Relaxed structures from a DFT study of O at the coincidence interface of Mo(110) with β-Si3N4(0001)

They can include metastable forms and reference structures, such as a clean host or a free molecule. Learned potentials proposed many of the starting structures, and made any amorphous part.

A slab (Mo90N64OSi48, net moment 1.3 μB), relaxed in r2SCAN with the first 43 atoms held:
203
Lattice="0 7.7175 0 -13.6428 0 0 0 0 36.51" pbc="T T F"
N -2.222 1.028 15.489
N -11.529 1.501 15.456
N -6.637 1.457 15.515
Si -1.19 2.458 15.539
N -9.056 4.964 15.523
N -4.761 5.199 15.489
N -13.46 5.405 15.544
Si -8.401 1.648 15.637
Si -4.013 3.615 15.604
N -2.261 3.849 15.639
Si -1.586 5.47 15.646
Si -10.848 7.625 15.613
Si -7.99 6.339 15.655
N -9.079 0.025 15.752
Si -12.052 2.371 16.849
Si -2.784 0.249 16.934
Si -5.623 1.343 16.92
N -0.108 2.521 16.851
Si -5.175 6.053 16.932
N -4.514 7.683 16.855
N -8.998 2.539 17.006
N -4.45 2.666 16.996
N -11.335 4.028 17.02
Si -9.538 4.213 17.011
Si -12.49 5.491 16.966
N -6.906 6.341 17.044
N -11.491 6.929 17.059
N -2.11 6.243 17.164
Mo -10.009 7.399 18.808
Mo -0.08 2.378 18.908
Mo -10.734 2.497 18.911
Mo -8.019 2.453 18.875
Mo -2.741 2.455 18.899
Mo -0.84 5.131 18.929
Mo -3.559 5.167 18.913
Mo -12.633 7.645 18.93
Mo -7.268 7.608 18.887
Mo -5.392 2.706 18.978
Mo -6.336 5.132 18.998
Mo -1.684 7.586 19.049
Mo -4.545 7.692 19.109
Mo -11.815 4.852 19.179
Mo -9.018 5.067 19.243
O -8.483 2.589 5.513
N -2.398 3.769 6.507
N -9.103 0.085 6.739
N -1.859 0.24 6.821
Si -8.291 1.708 6.835
N -11.6 1.428 6.906
N -4.859 5.215 6.924
N -6.657 1.388 6.964
N -9.203 5.055 6.972
Si -10.764 0.076 7.129
Si -3.934 3.901 7.085
N -0.073 5.218 7.126
Si -0.964 3.715 7.232
Si -8.292 6.356 7.159
Si -1.319 6.445 7.178
Si -12.088 2.289 8.242
Si -5.31 6.114 8.245
N -4.576 0.017 8.255
Si -2.834 0.126 8.273
Si -5.612 1.433 8.261
N -8.896 2.485 8.33
N -0.217 2.638 8.324
N -4.476 2.805 8.334
N -11.398 3.904 8.279
Si -9.617 4.088 8.261
Si -12.42 5.29 8.375
N -7.075 6.383 8.382
N -11.401 6.721 8.356
N -2.213 6.223 8.602
N -2.272 1.007 9.73
Si -1.245 2.41 9.742
N -9.125 0.031 9.775
N -11.67 1.438 9.766
N -6.59 1.488 9.78
Si -8.356 1.654 9.75
Si -4.071 3.683 9.789
N -2.279 3.826 9.779
N -9.119 4.897 9.807
N -4.857 5.258 9.781
Si -8.077 6.312 9.828
Si -10.89 7.579 9.821
N -13.416 5.352 9.853
Si -1.556 5.423 9.914
N -4.564 0.005 11.212
Si -2.805 0.184 11.184
Si -5.612 1.429 11.197
Si -12.125 2.292 11.188
N -0.25 2.423 11.2
N -8.864 2.471 11.239
N -4.538 2.83 11.241
Si -9.62 4.064 11.223
Si -5.305 6.118 11.202
N -11.391 3.892 11.255
Si -12.423 5.314 11.266
N -7.07 6.314 11.267
N -2.057 6.305 11.324
N -11.373 6.731 11.274
N -2.281 1.024 12.641
N -11.609 1.45 12.641
Si -1.233 2.443 12.638
N -9.091 0.03 12.746
N -6.601 1.465 12.661
Si -8.364 1.639 12.682
Si -4.036 3.671 12.676
N -2.273 3.862 12.708
N -9.101 4.908 12.683
N -13.425 5.346 12.716
N -4.816 5.255 12.657
Si -1.556 5.469 12.744
Si -8.049 6.323 12.711
Si -10.846 7.579 12.7
Si -12.103 2.326 14.041
N -4.564 0.001 14.125
Si -2.805 0.189 14.068
Si -5.608 1.427 14.078
N -0.224 2.451 14.073
N -4.523 2.81 14.128
Si -9.601 4.082 14.116
Si -12.418 5.353 14.123
Si -5.288 6.105 14.085
N -8.861 2.479 14.152
N -11.379 3.932 14.166
N -7.045 6.316 14.163
N -2.077 6.306 14.188
N -11.358 6.76 14.172
Mo -11.741 1.156 21.085
Mo -9.005 1.2 21.112
Mo -1.758 3.775 21.105
Mo -13.568 6.317 21.148
Mo -6.295 1.24 21.183
Mo -3.562 1.245 21.163
Mo -0.847 1.193 21.211
Mo -12.668 3.71 21.195
Mo -7.189 3.769 21.234
Mo -4.474 3.812 21.184
Mo -10.842 6.345 21.193
Mo -2.661 6.338 21.178
Mo -8.094 6.412 21.231
Mo -5.403 6.36 21.187
Mo -9.902 3.724 21.251
Mo -13.573 2.464 23.395
Mo -10.839 2.468 23.405
Mo -8.106 2.479 23.422
Mo -5.372 2.492 23.408
Mo -2.656 2.498 23.403
Mo -11.758 5.054 23.409
Mo -9.028 5.063 23.431
Mo -6.299 5.058 23.419
Mo -3.564 5.066 23.401
Mo -0.835 5.051 23.395
Mo -12.654 7.618 23.407
Mo -9.943 7.635 23.399
Mo -7.205 7.641 23.4
Mo -4.472 7.639 23.413
Mo -1.747 7.631 23.392
Mo -11.753 1.195 25.629
Mo -9.022 1.199 25.643
Mo -6.293 1.205 25.641
Mo -3.561 1.203 25.63
Mo -0.835 1.2 25.624
Mo -12.66 3.769 25.632
Mo -9.934 3.769 25.634
Mo -7.201 3.774 25.643
Mo -4.472 3.777 25.641
Mo -1.744 3.771 25.627
Mo -13.573 6.343 25.63
Mo -10.842 6.345 25.644
Mo -8.115 6.349 25.645
Mo -2.653 6.345 25.633
Mo -5.382 6.354 25.639
Mo -13.571 2.485 27.871
Mo -10.843 2.488 27.879
Mo -8.116 2.487 27.88
Mo -5.381 2.486 27.879
Mo -2.653 2.485 27.873
Mo -11.753 5.057 27.874
Mo -9.022 5.062 27.883
Mo -6.293 5.059 27.88
Mo -3.564 5.058 27.875
Mo -0.836 5.058 27.875
Mo -12.663 7.632 27.875
Mo -9.936 7.631 27.878
Mo -7.203 7.634 27.882
Mo -4.475 7.63 27.878
Mo -1.747 7.631 27.875
Mo -11.756 1.201 30.004
Mo -9.025 1.203 30.006
Mo -6.293 1.199 30.004
Mo -3.561 1.202 30.006
Mo -0.837 1.202 30.004
Mo -12.66 3.774 30.005
Mo -9.936 3.772 30.005
Mo -7.201 3.774 30.005
Mo -4.469 3.774 30.003
Mo -1.741 3.774 30
Mo -13.572 6.345 30.003
Mo -10.843 6.348 30.007
Mo -8.116 6.344 30.005
Mo -5.383 6.346 30.004
Mo -2.654 6.348 30.002
